Relaxed structures from a DFT study of SiCl3CH3 adsorbed on Si-terminated hexagonal MoSi2(10-11)

They can include metastable forms and reference structures, such as a clean host or a free molecule. Learned potentials proposed many of the starting structures, and made any amorphous part.

A slab (CCl3H3Mo18Si43), relaxed in rev-vdW-DF2 with the first 27 atoms held:
68
Lattice="10.3614 0 0 -1.1248 10.3002 0 0 0 25" pbc="T T F"
Si 4.466 0.665 6
Si 9.451 2.389 6.018
Si 7.545 4.098 6
Si 2.169 5.822 6.018
Si 0.262 7.532 6
Si 5.248 9.255 6.018
Si 1.502 1.751 6.596
Si 4.58 5.184 6.596
Si 7.659 8.617 6.596
Si 7.383 1.099 7.139
Mo 5.476 2.832 7.148
Si 0.1 4.532 7.139
Mo 8.555 6.265 7.148
Si 3.179 7.965 7.139
Mo 1.273 9.699 7.148
Mo 9.818 0.487 7.717
Mo 2.536 3.92 7.717
Mo 5.614 7.354 7.717
Si 3.408 1.566 8.296
Mo 8.417 3.292 8.287
Si 6.487 4.999 8.296
Mo 1.134 6.726 8.287
Si -0.796 8.433 8.296
Mo 4.213 10.159 8.287
Si 0.491 2.657 8.839
Si 3.57 6.09 8.839
Si 6.649 9.524 8.839
Si 1.391 0.373 9.374
Si 6.364 2.104 9.431
Si 4.47 3.806 9.374
Si 9.444 5.538 9.43
Si 7.549 7.24 9.373
Si 2.162 8.973 9.43
Si 8.769 1.482 10.085
Si 1.488 4.912 10.08
Si 4.566 8.348 10.085
Mo 2.343 2.557 10.478
Mo 5.421 5.991 10.479
Mo 8.5 9.427 10.477
Si 4.276 0.839 10.591
Si 7.354 4.274 10.591
Si 0.07 7.711 10.586
Mo 6.704 0.191 11.182
Mo 9.784 3.626 11.182
Mo 2.499 7.058 11.175
Mo 5.259 3.055 11.616
Mo 8.338 6.488 11.611
Mo 1.056 9.92 11.616
Si 0.317 1.279 11.835
Si 3.394 4.715 11.837
Si 6.477 8.146 11.834
Si 7.659 2.405 12.231
Si 0.377 5.845 12.22
Si 3.456 9.27 12.234
Si 8.781 0.016 12.832
Si 3.228 1.736 12.825
Si 1.498 3.452 12.826
Si 6.303 5.176 12.825
Si 4.567 6.888 12.831
Si 9.386 8.599 12.826
H 8.858 4.146 14.637
Cl 0.933 6.319 15.549
C 9.036 4.032 15.718
H 9.822 3.278 15.873
Cl 8.106 7.082 16.135
H 8.107 3.688 16.197
Si 9.549 5.653 16.437
Cl -0.46 5.498 18.451

A slab (CCl3H3Mo18Si43), relaxed in rev-vdW-DF2 with the first 27 atoms held:
68
Lattice="10.3614 0 0 -1.1248 10.3002 0 0 0 25" pbc="T T F"
Si 4.466 0.665 6
Si 9.451 2.389 6.018
Si 7.545 4.098 6
Si 2.169 5.822 6.018
Si 0.262 7.532 6
Si 5.248 9.255 6.018
Si 1.502 1.751 6.596
Si 4.58 5.184 6.596
Si 7.659 8.617 6.596
Si 7.383 1.099 7.139
Mo 5.476 2.832 7.148
Si 0.1 4.532 7.139
Mo 8.555 6.265 7.148
Si 3.179 7.965 7.139
Mo 1.273 9.699 7.148
Mo 9.818 0.487 7.717
Mo 2.536 3.92 7.717
Mo 5.614 7.354 7.717
Si 3.408 1.566 8.296
Mo 8.417 3.292 8.287
Si 6.487 4.999 8.296
Mo 1.134 6.726 8.287
Si -0.796 8.433 8.296
Mo 4.213 10.159 8.287
Si 0.491 2.657 8.839
Si 3.57 6.09 8.839
Si 6.649 9.524 8.839
Si 1.392 0.372 9.374
Si 6.366 2.105 9.429
Si 4.47 3.806 9.373
Si 9.444 5.539 9.431
Si 7.549 7.24 9.374
Si 2.161 8.971 9.431
Si 8.77 1.478 10.08
Si 1.486 4.914 10.085
Si 4.565 8.348 10.085
Mo 2.342 2.558 10.48
Mo 5.421 5.992 10.479
Mo 8.501 9.424 10.477
Si 4.275 0.841 10.589
Si 7.353 4.275 10.587
Si 0.071 7.706 10.591
Mo 6.705 0.193 11.178
Mo 9.782 3.624 11.177
Mo 2.5 7.058 11.181
Mo 5.26 3.055 11.611
Mo 8.338 6.487 11.616
Mo 1.056 9.921 11.616
Si 0.315 1.28 11.835
Si 3.396 4.713 11.833
Si 6.476 8.149 11.836
Si 7.659 2.404 12.223
Si 0.376 5.837 12.233
Si 3.455 9.273 12.231
Si 8.776 0.02 12.828
Si 3.23 1.735 12.823
Si 1.492 3.452 12.831
Si 6.307 5.17 12.822
Si 4.574 6.887 12.831
Si 9.382 8.607 12.827
H 4.811 3.437 15.162
Cl 5.981 0.29 15.557
Cl 8.138 2.829 15.578
C 5.017 3.289 16.233
Si 6.41 2.097 16.444
H 4.111 2.897 16.717
H 5.277 4.257 16.686
Cl 6.812 1.755 18.426

A slab (CCl3H3Mo18Si43), relaxed in rev-vdW-DF2 with the first 27 atoms held:
68
Lattice="10.3614 0 0 -1.1248 10.3002 0 0 0 25" pbc="T T F"
Si 4.466 0.665 6
Si 9.451 2.389 6.018
Si 7.545 4.098 6
Si 2.169 5.822 6.018
Si 0.262 7.532 6
Si 5.248 9.255 6.018
Si 1.502 1.751 6.596
Si 4.58 5.184 6.596
Si 7.659 8.617 6.596
Si 7.383 1.099 7.139
Mo 5.476 2.832 7.148
Si 0.1 4.532 7.139
Mo 8.555 6.265 7.148
Si 3.179 7.965 7.139
Mo 1.273 9.699 7.148
Mo 9.818 0.487 7.717
Mo 2.536 3.92 7.717
Mo 5.614 7.354 7.717
Si 3.408 1.566 8.296
Mo 8.417 3.292 8.287
Si 6.487 4.999 8.296
Mo 1.134 6.726 8.287
Si -0.796 8.433 8.296
Mo 4.213 10.159 8.287
Si 0.491 2.657 8.839
Si 3.57 6.09 8.839
Si 6.649 9.524 8.839
Si 1.391 0.373 9.373
Si 6.365 2.105 9.431
Si 4.47 3.806 9.374
Si 9.443 5.537 9.431
Si 7.549 7.239 9.374
Si 2.162 8.972 9.429
Si 8.769 1.481 10.085
Si 1.486 4.915 10.085
Si 4.567 8.345 10.081
Mo 2.342 2.559 10.479
Mo 5.422 5.99 10.477
Mo 8.5 9.425 10.479
Si 4.274 0.842 10.587
Si 7.354 4.273 10.591
Si 0.071 7.707 10.589
Mo 6.703 0.191 11.177
Mo 9.782 3.624 11.181
Mo 2.501 7.06 11.178
Mo 5.259 3.054 11.616
Mo 8.338 6.488 11.616
Mo 1.056 9.921 11.611
Si 0.318 1.28 11.833
Si 3.397 4.716 11.836
Si 6.473 8.147 11.835
Si 7.658 2.404 12.233
Si 0.376 5.839 12.23
Si 3.455 9.271 12.224
Si 8.775 0.018 12.831
Si 3.228 1.736 12.822
Si 1.495 3.454 12.831
Si 6.303 5.174 12.827
Si 4.571 6.887 12.828
Si 9.387 8.601 12.822
H 1.704 0.014 15.155
Cl 1.753 7.171 15.557
Cl 3.907 9.713 15.588
C 0.783 10.17 16.227
Si 2.176 8.98 16.445
H 2.165 0.839 16.677
H -0.124 9.778 16.709
Cl 2.567 8.639 18.43

A slab (CCl3H3Mo18Si43), relaxed in rev-vdW-DF2 with the first 27 atoms held:
68
Lattice="10.3614 0 0 -1.1248 10.3002 0 0 0 25" pbc="T T F"
Si 4.466 0.665 6
Si 9.451 2.389 6.018
Si 7.545 4.098 6
Si 2.169 5.822 6.018
Si 0.262 7.532 6
Si 5.248 9.255 6.018
Si 1.502 1.751 6.596
Si 4.58 5.184 6.596
Si 7.659 8.617 6.596
Si 7.383 1.099 7.139
Mo 5.476 2.832 7.148
Si 0.1 4.532 7.139
Mo 8.555 6.265 7.148
Si 3.179 7.965 7.139
Mo 1.273 9.699 7.148
Mo 9.818 0.487 7.717
Mo 2.536 3.92 7.717
Mo 5.614 7.354 7.717
Si 3.408 1.566 8.296
Mo 8.417 3.292 8.287
Si 6.487 4.999 8.296
Mo 1.134 6.726 8.287
Si -0.796 8.433 8.296
Mo 4.213 10.159 8.287
Si 0.491 2.657 8.839
Si 3.57 6.09 8.839
Si 6.649 9.524 8.839
Si 1.391 0.373 9.373
Si 6.364 2.105 9.431
Si 4.471 3.806 9.374
Si 9.443 5.538 9.43
Si 7.549 7.24 9.373
Si 2.161 8.972 9.43
Si 8.768 1.482 10.086
Si 1.486 4.913 10.083
Si 4.564 8.348 10.085
Mo 2.344 2.557 10.477
Mo 5.421 5.992 10.478
Mo 8.5 9.425 10.477
Si 4.275 0.84 10.591
Si 7.353 4.274 10.591
Si 0.07 7.708 10.589
Mo 6.703 0.193 11.182
Mo 9.783 3.625 11.181
Mo 2.499 7.057 11.177
Mo 5.259 3.055 11.617
Mo 8.338 6.489 11.613
Mo 1.055 9.921 11.614
Si 0.316 1.278 11.831
Si 3.395 4.715 11.832
Si 6.476 8.149 11.831
Si 7.66 2.408 12.235
Si 0.377 5.842 12.231
Si 3.455 9.272 12.234
Si 8.777 0.017 12.83
Si 3.224 1.739 12.826
Si 1.488 3.45 12.819
Si 6.306 5.174 12.827
Si 4.571 6.892 12.825
Si 9.388 8.602 12.827
H 3.225 4.858 15.159
Cl 1.901 7.961 15.59
Cl -0.089 5.309 15.769
C 3.088 5.035 16.237
Si 1.64 6.145 16.523
H 4.001 5.498 16.638
H 2.925 4.069 16.735
Cl 1.352 6.487 18.524

A slab (CCl3H3Mo18Si43), relaxed in rev-vdW-DF2 with the first 27 atoms held:
68
Lattice="10.3614 0 0 -1.1248 10.3002 0 0 0 25" pbc="T T F"
Si 4.466 0.665 6
Si 9.451 2.389 6.018
Si 7.545 4.098 6
Si 2.169 5.822 6.018
Si 0.262 7.532 6
Si 5.248 9.255 6.018
Si 1.502 1.751 6.596
Si 4.58 5.184 6.596
Si 7.659 8.617 6.596
Si 7.383 1.099 7.139
Mo 5.476 2.832 7.148
Si 0.1 4.532 7.139
Mo 8.555 6.265 7.148
Si 3.179 7.965 7.139
Mo 1.273 9.699 7.148
Mo 9.818 0.487 7.717
Mo 2.536 3.92 7.717
Mo 5.614 7.354 7.717
Si 3.408 1.566 8.296
Mo 8.417 3.292 8.287
Si 6.487 4.999 8.296
Mo 1.134 6.726 8.287
Si -0.796 8.433 8.296
Mo 4.213 10.159 8.287
Si 0.491 2.657 8.839
Si 3.57 6.09 8.839
Si 6.649 9.524 8.839
Si 1.391 0.373 9.373
Si 6.364 2.105 9.431
Si 4.47 3.807 9.374
Si 9.444 5.538 9.43
Si 7.549 7.24 9.372
Si 2.16 8.971 9.431
Si 8.768 1.482 10.086
Si 1.486 4.913 10.084
Si 4.564 8.348 10.086
Mo 2.342 2.556 10.476
Mo 5.421 5.993 10.477
Mo 8.5 9.426 10.478
Si 4.274 0.842 10.591
Si 7.352 4.275 10.591
Si 0.072 7.708 10.588
Mo 6.703 0.193 11.181
Mo 9.782 3.627 11.182
Mo 2.5 7.056 11.183
Mo 5.258 3.056 11.617
Mo 8.338 6.488 11.611
Mo 1.055 9.921 11.615
Si 0.318 1.282 11.832
Si 3.393 4.713 11.833
Si 6.477 8.149 11.83
Si 7.658 2.409 12.235
Si 0.379 5.84 12.232
Si 3.456 9.276 12.23
Si 8.777 0.022 12.829
Si 3.222 1.743 12.829
Si 1.487 3.451 12.825
Si 6.309 5.174 12.828
Si 4.577 6.888 12.827
Si 9.378 8.601 12.823
H 1.784 8.098 14.762
Cl -0.226 5.579 15.722
Cl 3.069 5.166 15.931
C 1.759 8.101 15.863
H 2.708 8.508 16.241
H 0.934 8.75 16.191
Si 1.51 6.383 16.492
Cl 1.369 6.351 18.538
